Relaxed structures: Pnma BeAl2O4(100) on Fm-3m LiI(100)

3 cells of BeAl2O4(100) on 4 of LiI(100), with [001] along [011]; the film is strained by +3.1% and −4.4% in the plane and +0.5% along its normal. The learned potential PET-MAD placed the film on the substrate, for up to three pairs of terminations. DFT then relaxed up to 6 Å on each side of the interface, with the rest of the substrate held and the rest of the film rigid, and the same atoms of each slab alone.

The interface (48 Al, 24 Be, 28 I, 28 Li and 96 O atoms), relaxed in r2SCAN+rVV10:
224
Lattice="4.2215 0 0 0 16.8861 0 0 0 51.84" pbc="T T F"
I 2.116 2.107 6.793
I 2.116 6.328 6.793
I 2.116 10.55 6.793
I 2.116 14.771 6.793
Li 0.005 0.001 7.059
Li 0.005 4.223 7.059
Li 0.005 8.444 7.059
Li 0.005 12.666 7.059
Li 2.124 2.118 9.722
Li 2.124 6.339 9.722
Li 2.124 10.561 9.722
Li 2.124 14.782 9.722
I 0.003 4.219 9.853
I 0.003 8.441 9.853
I 0.003 12.662 9.853
I 0.003 16.884 9.853
Li 0 0 12.771
I 2.111 2.111 12.771
Li 0 4.221 12.771
I 2.111 6.332 12.771
Li 0 8.443 12.771
I 2.111 10.554 12.771
Li 0 12.665 12.771
I 2.111 14.775 12.771
I 0 0 15.757
Li 2.111 2.111 15.757
I 0 4.221 15.757
Li 2.111 6.332 15.757
I 0 8.443 15.757
Li 2.111 10.554 15.757
I 0 12.665 15.757
Li 2.111 14.775 15.757
Li 0 0 18.742
I 2.111 2.111 18.742
Li 0 4.221 18.742
I 2.111 6.332 18.742
Li 0 8.443 18.742
I 2.111 10.554 18.742
Li 0 12.665 18.742
I 2.111 14.775 18.742
Li 2.101 14.621 21.539
Li 2.134 6.388 21.625
I 4.214 16.8 21.626
Li 2.13 2.372 21.675
I 0.017 4.293 21.662
Li 2.127 10.493 21.666
I 0.001 8.453 21.845
I 4.198 12.669 21.836
Li 0.161 0.495 24.202
I 2.281 2.192 24.61
I 1.705 5.897 25.18
I 1.618 10.749 25.177
I 1.839 15.314 25.163
Li 0.472 2.313 26.768
Li 0.523 7.868 26.823
Li 0.535 13.417 26.843
Al 2.796 5.123 27.397
Al 2.818 10.679 27.429
Al 2.817 16.253 27.445
O 3.64 0.881 27.693
O 3.627 3.612 27.715
O 3.675 6.548 27.831
O 3.668 9.208 27.781
O 3.667 12.152 27.796
O 3.688 14.812 27.817
Be 2.935 2.252 28.336
Be 2.97 7.879 28.425
Be 2.974 13.479 28.433
O 1.435 2.244 28.468
O 1.473 7.879 28.536
O 1.477 13.487 28.538
O 1.597 5.055 28.694
O 1.614 10.683 28.722
O 1.592 16.314 28.691
Al 0.544 0.871 29.297
Al 0.539 3.626 29.295
Al 0.558 6.502 29.336
Al 0.562 9.246 29.334
Al 0.564 12.113 29.341
Al 0.563 14.861 29.342
O 3.653 2.24 29.899
O 3.685 7.881 29.973
O 3.686 13.49 29.973
Be 2.347 5.047 30.231
O 3.863 5.048 30.168
O 3.871 10.683 30.179
Be 2.348 16.324 30.245
O 3.863 16.321 30.157
Be 2.356 10.68 30.253
O 1.623 0.744 30.857
O 1.623 3.737 30.857
O 1.633 6.352 30.877
O 1.634 9.38 30.887
O 1.636 11.988 30.887
O 1.635 15.017 30.877
Al 2.616 2.247 31.45
Al 2.62 7.87 31.468
Al 2.621 13.492 31.472
Al 0.5 5.056 31.893
Al 0.502 10.679 31.901
Al 0.498 16.317 31.897
O 3.738 0.932 32.504
O 3.74 3.549 32.502
O 3.738 6.56 32.504
O 3.74 9.178 32.502
O 3.738 12.189 32.504
O 3.74 14.806 32.502
Be 0.242 2.24 33.164
O 1.757 2.241 33.184
Be 0.242 7.869 33.164
O 1.757 7.87 33.184
Be 0.242 13.498 33.164
O 1.757 13.498 33.184
O 1.56 5.055 33.404
O 1.56 10.684 33.404
O 1.56 16.312 33.404
Al 2.649 0.834 34.039
Al 2.649 3.647 34.038
Al 2.649 6.463 34.039
Al 2.649 9.276 34.038
Al 2.649 12.092 34.039
Al 2.649 14.905 34.038
O 3.739 2.24 34.675
O 3.739 7.869 34.675
O 3.739 13.498 34.675
Be 0.834 5.054 34.912
O 3.54 5.055 34.893
Be 0.834 10.683 34.912
O 3.54 10.684 34.893
Be 0.834 16.312 34.912
O 3.54 16.313 34.893
O 1.558 0.734 35.575
O 1.559 3.747 35.573
O 1.558 6.362 35.575
O 1.559 9.376 35.573
O 1.558 11.991 35.575
O 1.559 15.004 35.573
Al 0.572 2.241 36.183
Al 0.572 7.87 36.183
Al 0.572 13.499 36.183
Al 2.683 5.055 36.607
Al 2.683 10.684 36.607
Al 2.683 16.312 36.607
O 3.669 0.932 37.215
O 3.669 3.548 37.216
O 3.669 6.561 37.215
O 3.669 9.177 37.216
O 3.669 12.19 37.215
O 3.669 14.806 37.216
O 1.429 2.241 37.897
Be 2.944 2.24 37.877
O 1.429 7.87 37.897
Be 2.944 7.869 37.877
O 1.429 13.499 37.897
Be 2.944 13.497 37.877
O 1.628 5.056 38.115
O 1.628 10.684 38.115
O 1.628 16.313 38.115
Al 0.538 0.833 38.751
Al 0.538 3.649 38.751
Al 0.538 6.462 38.751
Al 0.538 9.278 38.751
Al 0.538 12.09 38.751
Al 0.538 14.906 38.751
O 3.671 2.241 39.386
O 3.671 7.87 39.386
O 3.671 13.499 39.386
Be 2.352 5.054 39.625
O 3.867 5.055 39.606
Be 2.352 10.683 39.625
O 3.867 10.684 39.606
Be 2.352 16.312 39.625
O 3.867 16.313 39.606
O 1.628 0.735 40.286
O 1.627 3.746 40.288
O 1.628 6.363 40.286
O 1.627 9.375 40.288
O 1.628 11.992 40.286
O 1.627 15.004 40.288
Al 2.609 2.24 40.885
Al 2.609 7.868 40.885
Al 2.609 13.497 40.885
Al 0.519 5.053 41.332
Al 0.519 10.682 41.332
Al 0.519 16.311 41.332
O 3.739 0.947 41.883
O 3.739 3.532 41.885
O 3.739 6.575 41.883
O 3.739 9.161 41.885
O 3.739 12.204 41.883
O 3.739 14.79 41.885
Be 0.235 2.239 42.467
Be 0.235 7.867 42.467
Be 0.235 13.496 42.467
O 1.738 2.24 42.678
O 1.738 7.868 42.678
O 1.738 13.497 42.678
O 1.606 5.054 42.811
O 1.606 10.682 42.811
O 1.606 16.311 42.811
Al 2.702 0.752 43.461
Al 2.701 3.727 43.461
Al 2.702 6.381 43.461
Al 2.701 9.355 43.461
Al 2.702 12.01 43.461
Al 2.701 14.984 43.461
O 3.673 2.24 44.075
O 3.673 7.869 44.075
O 3.673 13.497 44.075
O 3.657 5.054 44.191
O 3.657 10.682 44.191
O 3.657 16.311 44.191
Be 0.893 5.055 44.549
Be 0.893 10.684 44.549
Be 0.893 16.313 44.549
Al 0.862 2.24 45.015
Al 0.862 7.869 45.015
Al 0.862 13.498 45.015
O 1.61 0.749 45.058
O 1.609 3.732 45.057
O 1.61 6.378 45.058
O 1.609 9.36 45.057
O 1.61 12.006 45.058
O 1.609 14.989 45.057

The strained slab of Pnma BeAl2O4(100) alone (48 Al, 24 Be and 96 O atoms), relaxed in r2SCAN+rVV10:
168
Lattice="4.2215 0 0 0 16.8861 0 0 0 30.72" pbc="T T F"
O 3.716 0.919 6.693
O 3.716 3.567 6.693
Al 2.974 5.057 6.739
O 3.716 6.547 6.693
O 3.716 9.195 6.693
Al 2.974 10.686 6.739
O 3.716 12.176 6.693
O 3.716 14.824 6.693
Al 2.974 16.314 6.739
Be 2.999 2.243 7.189
Be 2.999 7.871 7.189
Be 2.999 13.5 7.189
O 1.545 2.242 7.556
O 1.545 7.871 7.556
O 1.545 13.5 7.556
O 1.563 5.057 7.676
O 1.563 10.686 7.676
O 1.563 16.314 7.676
Al 0.59 0.918 8.284
Al 0.59 3.566 8.285
Al 0.59 6.547 8.284
Al 0.59 9.195 8.285
Al 0.59 12.176 8.284
Al 0.59 14.824 8.285
O 3.717 2.242 8.94
O 3.718 7.871 8.94
O 3.717 13.5 8.94
O 3.845 5.057 9.069
O 3.845 10.686 9.069
O 3.845 16.314 9.069
Be 2.342 5.057 9.279
Be 2.342 10.686 9.279
Be 2.342 16.314 9.279
O 1.625 0.721 9.865
O 1.625 3.765 9.865
O 1.625 6.349 9.865
O 1.625 9.393 9.865
O 1.625 11.978 9.865
O 1.626 15.022 9.865
Al 2.629 2.243 10.417
Al 2.629 7.871 10.417
Al 2.629 13.5 10.417
Al 0.497 5.057 10.869
Al 0.497 10.686 10.869
Al 0.497 16.315 10.869
O 3.737 0.934 11.47
O 3.739 3.551 11.468
O 3.737 6.562 11.47
O 3.739 9.18 11.468
O 3.737 12.191 11.47
O 3.739 14.808 11.468
Be 0.241 2.242 12.13
Be 0.241 7.871 12.13
Be 0.241 13.5 12.13
O 1.756 2.243 12.15
O 1.756 7.872 12.15
O 1.756 13.5 12.15
O 1.559 5.057 12.37
O 1.559 10.686 12.37
O 1.559 16.314 12.37
Al 2.648 0.836 13.005
Al 2.648 3.649 13.005
Al 2.648 6.465 13.005
Al 2.648 9.278 13.005
Al 2.648 12.094 13.005
Al 2.648 14.907 13.005
O 3.738 2.242 13.641
O 3.738 7.871 13.641
O 3.738 13.5 13.641
Be 0.832 5.056 13.878
O 3.539 5.057 13.859
Be 0.832 10.685 13.878
O 3.539 10.686 13.859
Be 0.832 16.314 13.878
O 3.539 16.315 13.859
O 1.557 0.736 14.541
O 1.558 3.749 14.539
O 1.557 6.364 14.541
O 1.558 9.378 14.539
O 1.557 11.993 14.541
O 1.558 15.006 14.539
Al 0.571 2.243 15.149
Al 0.571 7.872 15.149
Al 0.571 13.501 15.149
Al 2.682 5.057 15.573
Al 2.682 10.686 15.573
Al 2.682 16.314 15.573
O 3.668 0.934 16.182
O 3.668 3.55 16.182
O 3.668 6.563 16.182
O 3.668 9.179 16.182
O 3.668 12.191 16.182
O 3.668 14.807 16.182
Be 2.943 2.242 16.843
Be 2.943 7.87 16.843
Be 2.943 13.499 16.843
O 1.428 2.243 16.863
O 1.428 7.872 16.863
O 1.428 13.501 16.863
O 1.627 5.058 17.081
O 1.627 10.686 17.081
O 1.627 16.315 17.081
Al 0.537 0.835 17.716
Al 0.537 3.651 17.717
Al 0.537 6.464 17.716
Al 0.537 9.28 17.717
Al 0.537 12.092 17.716
Al 0.537 14.908 17.717
O 3.67 2.243 18.352
O 3.67 7.872 18.352
O 3.67 13.501 18.352
Be 2.351 5.056 18.591
O 3.866 5.057 18.572
Be 2.351 10.685 18.591
O 3.866 10.686 18.572
Be 2.351 16.314 18.591
O 3.866 16.315 18.572
O 1.627 0.737 19.252
O 1.626 3.748 19.254
O 1.627 6.365 19.252
O 1.626 9.377 19.254
O 1.627 11.994 19.252
O 1.626 15.006 19.254
Al 2.608 2.242 19.851
Al 2.608 7.87 19.851
Al 2.608 13.499 19.851
Al 0.518 5.056 20.298
Al 0.518 10.684 20.298
Al 0.518 16.313 20.298
O 3.738 0.949 20.849
O 3.738 6.577 20.849
O 3.738 12.206 20.849
O 3.738 3.534 20.851
O 3.738 9.163 20.851
O 3.738 14.792 20.851
Be 0.234 2.241 21.433
Be 0.234 7.869 21.433
Be 0.234 13.498 21.433
O 1.736 2.242 21.644
O 1.736 7.87 21.644
O 1.736 13.499 21.644
O 1.605 5.056 21.777
O 1.605 10.684 21.777
O 1.605 16.313 21.777
Al 2.701 0.754 22.427
Al 2.7 3.729 22.427
Al 2.701 6.383 22.427
Al 2.7 9.357 22.427
Al 2.701 12.012 22.427
Al 2.7 14.986 22.427
O 3.672 2.242 23.041
O 3.672 7.87 23.041
O 3.672 13.499 23.041
O 3.656 5.056 23.157
O 3.656 10.684 23.157
O 3.656 16.313 23.157
Be 0.892 5.057 23.515
Be 0.892 10.686 23.515
Be 0.892 16.315 23.515
O 1.609 0.751 24.024
Al 0.861 2.242 23.981
O 1.608 3.734 24.024
O 1.609 6.38 24.024
Al 0.861 7.871 23.981
O 1.608 9.362 24.024
O 1.609 12.008 24.024
Al 0.861 13.5 23.981
O 1.608 14.991 24.024
